Relaxed structures from a DFT study of Cl at the asymmetric 52.2° grain boundary (3 -4 0)/(2 -11 10) (Σ75) in CsCl-type RuAl

They can include metastable forms and reference structures, such as a clean host or a free molecule. Learned potentials proposed many of the starting structures, and made any amorphous part.

A form of the boundary (Al155Cl8Ru155), relaxed in r2SCAN:
318
Lattice="8.9491 0 -0.0054 -2.983 14.9152 -0.0001 0.0959 -4.699 32.8785" pbc="T T T"
Ru -1.491 7.458 0
Ru 1.495 7.458 0.003
Ru 4.451 7.453 -0.003
Al 0.011 5.385 0.327
Al 2.989 5.381 0.33
Al 5.977 5.382 0.325
Ru 1.499 3.29 0.573
Ru 4.486 3.289 0.574
Ru 7.472 3.286 0.568
Al 0.005 1.193 0.864
Al 2.978 1.197 0.872
Al 5.976 1.195 0.863
Ru -1.499 14.023 1.225
Ru 1.48 14.03 1.208
Ru 4.47 14.024 1.21
Al -0.017 11.933 1.511
Al 2.967 11.936 1.5
Al 5.956 11.934 1.513
Ru -1.504 9.826 1.769
Ru 1.482 9.834 1.767
Ru 4.471 9.831 1.759
Al 0.023 7.762 2.138
Al 2.98 7.758 2.14
Al 5.965 7.754 2.131
Ru 1.503 5.689 2.426
Ru 4.483 5.689 2.402
Ru 7.488 5.698 2.401
Al 0.015 3.569 2.637
Al 2.979 3.575 2.644
Al 6.005 3.592 2.626
Ru 4.478 1.491 2.943
Ru 7.463 1.479 2.944
Ru 1.486 1.473 2.961
Al -0.012 14.334 3.329
Al 2.963 14.326 3.301
Al 5.942 14.322 3.332
Ru -1.522 12.223 3.596
Ru 1.464 12.249 3.584
Ru 4.451 12.243 3.576
Al -0.023 10.144 3.805
Al 2.983 10.135 3.775
Al 5.933 10.123 3.819
Ru 4.467 8.048 4.261
Ru -1.456 8.079 4.251
Ru 1.51 8.087 4.336
Al 2.979 5.999 4.535
Al 6.027 6.009 4.477
Al 0.051 6.007 4.554
Ru 4.516 3.89 4.695
Ru 7.526 3.879 4.748
Ru 1.494 3.84 4.757
Al 5.986 1.892 4.904
Al -0.014 1.747 4.995
Al 2.983 1.771 4.975
Ru 1.453 -0.273 5.484
Ru 4.461 -0.295 5.494
Ru 7.372 -0.312 5.48
Al 2.949 12.517 5.64
Al 5.87 12.523 5.64
Al -0.035 12.563 5.632
Ru -1.502 10.429 5.934
Ru 1.454 10.435 5.863
Ru 4.389 10.385 5.9
Al 6.027 8.311 6.311
Al 0.024 8.349 6.493
Al 2.995 8.29 6.498
Al 3.094 4.212 6.573
Al 6.036 4.265 6.625
Al 0.035 4.188 6.744
Ru -1.396 6.259 6.704
Ru 4.564 6.26 6.674
Ru 1.589 6.165 6.906
Cl 5.927 0.865 6.979
Al -0.08 -0.168 7.522
Al 2.841 -0.036 7.575
Al 5.822 10.739 7.784
Ru -1.597 12.729 7.788
Ru 1.366 12.987 7.796
Ru 0.031 10.805 7.924
Al 2.826 10.816 7.853
Ru 4.299 12.811 7.909
Cl 3.03 2.498 8.244
Cl -0.211 1.967 8.272
Cl 6.02 3.308 8.706
Al 6.188 6.204 8.781
Al 2.135 4.709 8.996
Ru -0.32 5.309 9.035
Ru 3.733 6.734 9.021
Ru -1.052 8.139 8.963
Al 1.275 7.242 9.305
Al 5.508 8.679 9.611
Ru 3.04 9.175 9.643
Ru -1.896 10.736 9.869
Ru -0.283 12.773 9.867
Al 0.609 9.889 9.99
Al 4.579 11.326 10.042
Ru 2.151 11.989 9.999
Ru -2.881 13.454 9.985
Al 6.562 -0.78 10.183
Ru 4.064 -0.125 10.25
Al 1.565 0.535 10.539
Ru 8.043 1.333 10.577
Ru 3.006 2.657 10.655
Al 5.515 1.986 10.757
Ru 7.091 4.145 10.773
Al 0.554 3.439 10.957
Al 4.435 4.861 11.036
Ru 1.968 5.541 11.202
Ru 5.977 6.868 11.238
Al -0.491 6.276 11.353
Al 3.523 7.573 11.571
Ru 1.033 8.266 11.652
Al -1.455 8.955 11.689
Ru 5.027 9.663 11.83
Al 2.555 10.347 11.956
Ru 0.049 11.142 11.994
Al -2.46 11.809 12.095
Al 4.561 -1.732 12.243
Ru 4.033 12.487 12.167
Ru 2.082 -1.098 12.315
Al 8.538 -0.377 12.412
Ru 6.054 0.325 12.514
Al 3.543 1.019 12.616
Ru 1.05 1.712 12.759
Al 7.492 2.446 12.813
Ru 4.982 3.136 12.9
Al 2.509 3.806 13.024
Ru 0.004 4.516 13.165
Al 6.49 5.198 13.178
Ru 4.011 5.885 13.359
Al 1.514 6.587 13.518
Ru -0.987 7.305 13.577
Al 5.502 7.961 13.65
Ru 3.016 8.68 13.819
Al 0.532 9.385 13.904
Ru -1.943 10.08 13.957
Al 4.516 10.789 14.075
Ru 2.026 11.48 14.165
Ru 0.053 -2.033 14.349
Al -0.459 12.174 14.281
Al 6.513 -1.347 14.441
Ru 4.021 -0.659 14.517
Al 1.542 0.037 14.642
Ru 8.005 0.74 14.722
Al 5.511 1.429 14.79
Ru 3.025 2.122 14.922
Al 0.533 2.823 15.036
Ru 6.985 3.521 15.113
Al 4.506 4.208 15.231
Ru 2.019 4.9 15.34
Al -0.465 5.606 15.456
Ru 6.005 6.291 15.537
Al 3.514 6.982 15.663
Ru 1.022 7.697 15.785
Al -1.461 8.389 15.873
Ru 5.004 9.075 15.951
Al 2.517 9.792 16.075
Ru 0.031 10.474 16.175
Al -2.453 11.164 16.244
Ru 4.016 11.874 16.335
Al 1.53 12.564 16.439
Ru 2.027 -1.662 16.543
Al 8.496 -0.952 16.634
Ru 6.011 -0.262 16.703
Al 3.525 0.42 16.803
Ru 1.038 1.137 16.927
Al 7.503 1.823 17.005
Ru 5.02 2.515 17.093
Al 2.528 3.23 17.215
Ru 0.037 3.921 17.341
Al 6.507 4.607 17.421
Ru 4.024 5.312 17.538
Al 1.536 6.004 17.647
Ru -0.943 6.691 17.765
Al 5.51 7.389 17.842
Ru 3.017 8.091 17.956
Al 0.531 8.783 18.088
Ru -1.963 9.473 18.156
Al 4.5 10.175 18.236
Ru 2.021 10.871 18.361
Al -0.471 11.559 18.437
Ru 5.989 12.245 18.529
Al 6.501 -1.962 18.597
Ru 4.016 -1.268 18.713
Al 1.526 -0.577 18.803
Ru 7.985 0.132 18.921
Al 5.51 0.828 18.974
Ru 3.026 1.532 19.059
Al 0.54 2.251 19.228
Ru 7.029 2.907 19.301
Al 4.528 3.625 19.36
Ru 2.031 4.327 19.519
Al -0.448 5.014 19.7
Ru 6.038 5.696 19.712
Al 3.533 6.406 19.854
Ru 1.06 7.076 19.978
Al -1.449 7.766 20.065
Ru 4.992 8.5 20.119
Al 2.499 9.193 20.261
Ru -0.012 9.887 20.364
Al -2.496 10.589 20.465
Ru 3.96 11.31 20.563
Al 1.481 11.944 20.634
Ru 2.009 -2.275 20.711
Al 8.502 -1.596 20.783
Ru 5.993 -0.93 20.884
Al 3.487 -0.134 20.922
Ru 1.015 0.549 21.048
Al 7.497 1.257 21.189
Ru 5.009 1.946 21.226
Al 2.519 2.639 21.307
Al 6.533 3.936 21.525
Ru 0.065 3.344 21.639
Ru 4.074 4.671 21.676
Al 1.607 5.351 21.842
Al 5.488 6.774 21.921
Ru -1.049 6.067 22.105
Al 0.527 8.227 22.121
Ru 3.036 7.555 22.223
Ru -2.001 8.879 22.301
Al 4.477 9.677 22.339
Ru 1.978 10.337 22.628
Al -0.52 10.992 22.695
Al 1.464 -1.114 22.836
Ru 8.923 -3.242 22.893
Ru 3.892 -1.777 22.879
Al 5.433 0.323 22.888
Ru 6.326 -2.561 23.011
Ru 7.938 -0.523 23.009
Ru 3.002 1.038 23.235
Al 0.534 1.533 23.267
Al 4.767 2.97 23.573
Ru 6.362 4.903 23.843
Ru 7.094 2.073 23.915
Ru 2.309 3.478 23.857
Al 3.908 5.503 23.882
Al -0.146 4.008 24.097
Cl 0.022 6.904 24.172
Cl 3.012 7.714 24.634
Cl 6.253 8.245 24.606
Ru 1.743 -2.599 24.969
Al 3.216 -0.604 25.025
Ru 6.012 -0.593 24.954
Ru 4.676 -2.775 25.082
Ru 7.64 -2.517 25.09
Al 0.22 -0.527 25.093
Al 3.202 10.248 25.303
Al 6.122 10.38 25.356
Cl 0.115 9.348 25.899
Ru 4.453 4.047 25.972
Al 6.007 6.024 26.134
Ru 1.478 3.953 26.204
Ru 7.438 3.953 26.174
Al 0.006 5.947 26.253
Al 2.949 6 26.305
Al 3.047 1.922 26.38
Al 6.018 1.863 26.385
Al 0.015 1.901 26.567
Ru 7.544 -0.217 26.944
Ru 1.653 -0.173 26.978
Ru 4.588 -0.223 27.015
Al 6.077 -2.351 27.246
Al 0.172 -2.31 27.238
Al 3.093 -2.305 27.238
Ru -1.33 10.525 27.398
Ru 1.581 10.507 27.384
Ru 4.59 10.485 27.394
Al 3.059 8.441 27.903
Al 6.056 8.465 27.883
Al 0.056 8.321 27.974
Ru -1.484 6.333 28.13
Ru 4.548 6.372 28.121
Ru 1.526 6.322 28.183
Al 3.063 4.213 28.343
Al 5.991 4.205 28.324
Al 0.015 4.203 28.4
Ru 4.532 2.125 28.542
Ru 7.498 2.133 28.626
Ru 1.575 2.164 28.617
Al 0.11 0.089 29.059
Al 3.059 0.077 29.103
Al 6.065 0.068 29.073
Ru 1.591 -2.031 29.301
Ru 4.579 -2.037 29.294
Ru 7.565 -2.01 29.282
Al 0.1 -4.11 29.545
Al 6.055 -4.122 29.549
Al 3.079 -4.114 29.577
Ru -1.421 8.733 29.934
Ru 1.565 8.721 29.935
Ru 4.556 8.739 29.917
Al 3.063 6.638 30.234
Al 6.027 6.643 30.241
Al 0.037 6.62 30.252
Ru -1.445 4.514 30.477
Ru 1.56 4.523 30.476
Ru 4.54 4.524 30.452
Al 0.077 2.458 30.747
Al 3.062 2.454 30.738
Al 6.019 2.45 30.74
Ru 1.571 0.381 31.119
Ru 4.561 0.378 31.111
Ru 7.547 0.386 31.109
Al 0.086 -1.721 31.365
Al 3.075 -1.724 31.378
Al 6.06 -1.721 31.367
Ru 1.572 -3.812 31.668
Ru 4.562 -3.818 31.67
Ru 7.542 -3.811 31.653
Al 0.066 9.017 32.015
Al 3.064 9.015 32.006
Al 6.037 9.019 32.014
Ru -1.43 6.926 32.31
Ru 1.556 6.923 32.304
Ru 4.544 6.922 32.305
Al 3.053 4.831 32.548
Al 0.065 4.83 32.553
Al 6.031 4.827 32.551

A form of the boundary (Al155Cl8Ru155), relaxed in r2SCAN:
318
Lattice="8.9491 0 -0.0058 -2.983 14.9152 0.0124 0.087 -4.3666 32.8593" pbc="T T T"
Ru 1.501 7.46 0.005
Al 2.991 5.375 0.333
Al 5.964 5.382 0.342
Al 0.021 5.387 0.357
Ru 1.501 3.285 0.584
Ru 4.483 3.281 0.585
Ru 7.47 3.287 0.579
Al 0.003 1.193 0.867
Al 2.988 1.193 0.879
Al 5.967 1.193 0.865
Ru -1.498 14.026 1.225
Ru 1.482 14.024 1.22
Ru 4.464 14.027 1.21
Al -0.011 11.937 1.5
Al 2.964 11.937 1.496
Al 5.958 11.943 1.496
Ru -1.514 9.822 1.726
Ru 4.487 9.836 1.739
Ru 1.478 9.836 1.759
Al 5.957 7.749 2.131
Al 0.027 7.759 2.137
Al 2.985 7.765 2.145
Ru 1.511 5.694 2.439
Ru 4.473 5.691 2.411
Ru 7.483 5.696 2.407
Al 0.018 3.569 2.647
Al 5.997 3.595 2.638
Al 2.977 3.57 2.657
Ru 7.456 1.482 2.947
Ru 1.491 1.467 2.965
Ru 4.477 1.486 2.968
Al -0.001 14.327 3.343
Al 2.95 14.328 3.318
Al 5.941 14.334 3.333
Ru -1.522 12.237 3.584
Ru 1.459 12.214 3.62
Ru 4.463 12.258 3.57
Al -0.091 10.131 3.744
Al 3.016 10.14 3.711
Al 5.975 10.127 3.794
Ru -1.461 8.056 4.239
Ru 4.47 8.081 4.282
Ru 1.523 8.108 4.351
Al 2.989 6.002 4.546
Al 6.001 6.01 4.481
Al 0.061 6.012 4.553
Ru 4.508 3.884 4.711
Ru 1.487 3.844 4.769
Ru 7.523 3.894 4.756
Al 5.991 1.901 4.909
Al -0.012 1.758 4.98
Al 2.974 1.777 5.005
Ru 1.467 -0.276 5.479
Ru 7.372 -0.28 5.499
Ru 4.409 -0.302 5.624
Al 2.969 12.547 5.594
Al 5.905 12.534 5.62
Al -0.048 12.563 5.624
Ru 1.469 10.358 5.79
Ru 4.357 10.411 5.849
Ru -1.489 10.42 5.938
Al 6.037 8.314 6.321
Al 0.012 8.319 6.466
Al 3.079 4.19 6.593
Al 6.025 4.282 6.631
Al 3.021 8.302 6.624
Ru -1.402 6.261 6.691
Ru 4.55 6.265 6.669
Al 0.033 4.199 6.772
Ru 1.6 6.178 6.893
Cl 5.946 0.922 7.01
Al -0.044 -0.028 7.535
Ru -1.602 12.751 7.744
Al 5.778 10.681 7.755
Ru 2.734 10.803 7.823
Ru 0.185 11.024 7.814
Ru 4.351 12.76 7.831
Al 1.594 13.346 7.891
Ru 2.577 -0.127 7.996
Cl -0.283 2.144 8.244
Cl 2.993 2.497 8.251
Cl 5.941 3.407 8.746
Al 6.161 6.355 8.757
Ru -1.111 8.366 8.832
Al 2.131 4.837 9.003
Ru -0.344 5.482 9.03
Ru 3.709 6.884 9.038
Al 1.234 7.415 9.233
Al 5.509 8.822 9.648
Ru 3.058 9.324 9.59
Ru -1.892 10.89 9.802
Ru 0.054 -1.225 9.937
Al 0.601 10.09 9.934
Al 4.558 11.507 10.034
Ru 2.103 12.178 9.965
Al -0.378 12.92 10.076
Al 6.547 -0.626 10.208
Ru 4.019 0.088 10.207
Al 1.531 0.742 10.518
Ru 8.014 1.523 10.581
Ru 2.991 2.858 10.647
Al 5.493 2.127 10.774
Ru 7.077 4.316 10.764
Al 0.542 3.618 10.95
Al 4.423 5.039 11.044
Ru 1.953 5.728 11.188
Ru 5.984 7.034 11.234
Al -0.489 6.449 11.35
Al 3.532 7.724 11.592
Ru 1.051 8.448 11.604
Al -1.448 9.141 11.674
Ru 5.022 9.848 11.821
Al 2.546 10.553 11.929
Ru 0.053 11.271 12.019
Al -2.448 11.989 12.048
Al 4.54 -1.544 12.237
Ru 4.028 12.665 12.16
Ru 2.056 -0.892 12.335
Al 8.529 -0.202 12.393
Ru 6.056 0.5 12.535
Al 3.533 1.194 12.608
Ru 1.033 1.901 12.755
Al 7.477 2.63 12.814
Ru 4.967 3.311 12.892
Al 2.494 3.996 13.019
Ru -0.006 4.697 13.158
Al 6.486 5.372 13.176
Ru 4.01 6.059 13.369
Al 1.509 6.773 13.502
Ru -0.989 7.486 13.563
Al 5.498 8.142 13.646
Ru 3.012 8.867 13.799
Al 0.528 9.562 13.88
Ru -1.956 10.261 13.954
Al 4.509 10.966 14.064
Ru 2.031 11.664 14.166
Ru 0.05 -1.86 14.337
Al -0.461 12.354 14.272
Al 6.512 -1.17 14.442
Ru 4.028 -0.477 14.52
Al 1.54 0.212 14.625
Ru 8.006 0.919 14.718
Al 5.505 1.615 14.791
Ru 3.015 2.301 14.913
Al 0.526 3.007 15.036
Ru 6.981 3.701 15.11
Al 4.501 4.38 15.232
Ru 2.014 5.082 15.332
Al -0.469 5.787 15.447
Ru 5.999 6.467 15.527
Al 3.509 7.171 15.655
Ru 1.015 7.878 15.769
Al -1.47 8.568 15.859
Ru 4.999 9.261 15.948
Al 2.512 9.963 16.063
Ru 0.027 10.649 16.158
Al -2.453 11.348 16.24
Ru 4.012 12.047 16.331
Al 4.507 -2.172 16.431
Ru 2.019 -1.475 16.531
Al 8.485 -0.777 16.622
Ru 6.004 -0.077 16.704
Al 3.52 0.608 16.8
Ru 1.033 1.311 16.914
Al 7.502 2.004 17.003
Ru 5.016 2.694 17.094
Al 2.523 3.401 17.207
Ru 0.032 4.105 17.335
Al 6.501 4.785 17.416
Ru 4.018 5.49 17.531
Al 1.531 6.192 17.631
Ru -0.949 6.871 17.753
Al 5.505 7.565 17.826
Ru 3.017 8.27 17.95
Al 0.526 8.957 18.071
Ru -1.974 9.653 18.144
Al 4.492 10.36 18.238
Ru 2.003 11.049 18.343
Al -0.48 11.742 18.42
Ru 5.982 12.432 18.526
Al 6.493 -1.782 18.591
Ru 4 -1.093 18.696
Al 1.522 -0.395 18.798
Ru 7.988 0.31 18.909
Al 5.504 1.01 18.982
Ru 3.02 1.705 19.063
Al 0.533 2.43 19.217
Ru 7.021 3.086 19.3
Al 4.522 3.799 19.361
Ru 2.022 4.513 19.493
Al -0.454 5.199 19.687
Ru 6.037 5.875 19.704
Al 3.537 6.575 19.843
Ru 1.065 7.26 19.97
Al -1.445 7.941 20.049
Ru 4.999 8.671 20.108
Al 2.499 9.378 20.254
Ru -0.024 10.072 20.328
Al -2.498 10.773 20.47
Ru 3.976 11.464 20.527
Al 1.492 12.116 20.625
Ru 2.004 -2.093 20.703
Al 8.48 -1.418 20.814
Ru 5.979 -0.699 20.843
Al 3.486 0.019 20.933
Ru 1.01 0.724 21.042
Al 7.48 1.43 21.188
Ru 4.98 2.124 21.258
Al 2.499 2.848 21.271
Al 6.521 4.123 21.513
Ru 0.048 3.538 21.628
Ru 4.079 4.844 21.674
Al 1.609 5.532 21.818
Al 5.49 6.954 21.912
Ru -1.045 6.256 22.098
Al 0.539 8.445 22.088
Ru 3.041 7.713 22.216
Ru -1.983 9.049 22.282
Al 4.501 9.83 22.344
Ru 2.013 10.484 22.655
Al -0.515 11.198 22.655
Al 6.409 -2.349 22.786
Al 1.473 -0.935 22.828
Ru 3.928 -1.607 22.897
Al 5.431 0.482 22.928
Ru 5.977 11.797 22.925
Ru 7.924 -0.318 23.061
Al 0.523 1.75 23.215
Ru 2.973 1.248 23.272
Al 4.798 3.157 23.629
Ru 2.323 3.687 23.824
Ru 6.375 5.09 23.832
Al 3.9 5.734 23.859
Ru 7.143 2.205 24.03
Al -0.13 4.217 24.106
Cl 0.091 7.164 24.117
Cl 3.038 8.075 24.611
Cl 6.315 8.427 24.618
Ru 3.455 10.699 24.866
Al 4.438 -2.774 24.971
Ru 1.681 -2.188 25.031
Ru 5.846 -0.452 25.048
Ru 3.298 -0.231 25.039
Ru 7.633 -2.179 25.118
Al 0.253 -0.11 25.108
Al 6.076 10.6 25.327
Cl 0.086 9.65 25.853
Ru 4.432 4.393 25.97
Al 5.999 6.373 26.09
Al 3.011 2.27 26.239
Ru 1.482 4.307 26.193
Ru 7.434 4.31 26.171
Al 0.006 6.29 26.231
Al 2.952 6.381 26.269
Al 6.02 2.252 26.397
Al -0.005 2.257 26.542
Ru 7.521 0.151 26.925
Ru 1.675 0.16 27.013
Ru 4.562 0.213 27.072
Al 0.127 -1.962 27.242
Al 6.08 -1.991 27.238
Ru 1.623 10.874 27.238
Al 3.063 -1.975 27.269
Ru 4.565 10.847 27.383
Ru -1.34 10.851 27.364
Al 3.057 8.795 27.857
Al 6.043 8.814 27.882
Al 0.04 8.67 27.954
Ru -1.492 6.677 28.106
Ru 4.545 6.728 28.093
Ru 1.524 6.688 28.152
Al 3.043 4.57 28.317
Al 5.97 4.559 28.309
Al 0.031 4.562 28.382
Ru 4.509 2.464 28.511
Ru 1.562 2.49 28.58
Ru 7.493 2.515 28.624
Al 0.057 0.444 29.068
Al 6.123 0.44 29.119
Ru 4.573 -1.642 29.242
Al 3.016 0.431 29.151
Ru 1.569 -1.686 29.292
Ru 7.553 -1.666 29.278
Al 0.091 -3.762 29.529
Al 3.081 -3.757 29.544
Al 6.032 -3.755 29.52
Ru -1.424 9.09 29.915
Ru 1.555 9.086 29.895
Ru 4.541 9.105 29.898
Al 0.035 6.977 30.225
Al 3.055 7.002 30.205
Al 6.014 7.003 30.216
Ru 4.521 4.878 30.424
Ru -1.452 4.875 30.455
Ru 1.559 4.88 30.452
Al 0.075 2.822 30.732
Al 3.046 2.807 30.717
Al 6.004 2.813 30.726
Ru 1.545 0.736 31.124
Ru 4.554 0.735 31.103
Ru 7.545 0.749 31.136
Al 0.074 -1.372 31.367
Al 3.068 -1.366 31.366
Al 6.043 -1.366 31.362
Ru 4.549 -3.452 31.643
Ru 7.53 -3.454 31.637
Ru 1.568 -3.455 31.652
Al 0.064 9.379 31.997
Al 3.044 9.379 31.984
Al 6.028 9.379 31.996
Ru -1.439 7.285 32.284
Ru 1.548 7.29 32.277
Ru 4.531 7.287 32.278
Al 0.068 5.189 32.52
Al 3.04 5.197 32.529
Al 6.011 5.184 32.505
Ru -1.405 3.091 32.859
Ru 4.53 3.112 32.858
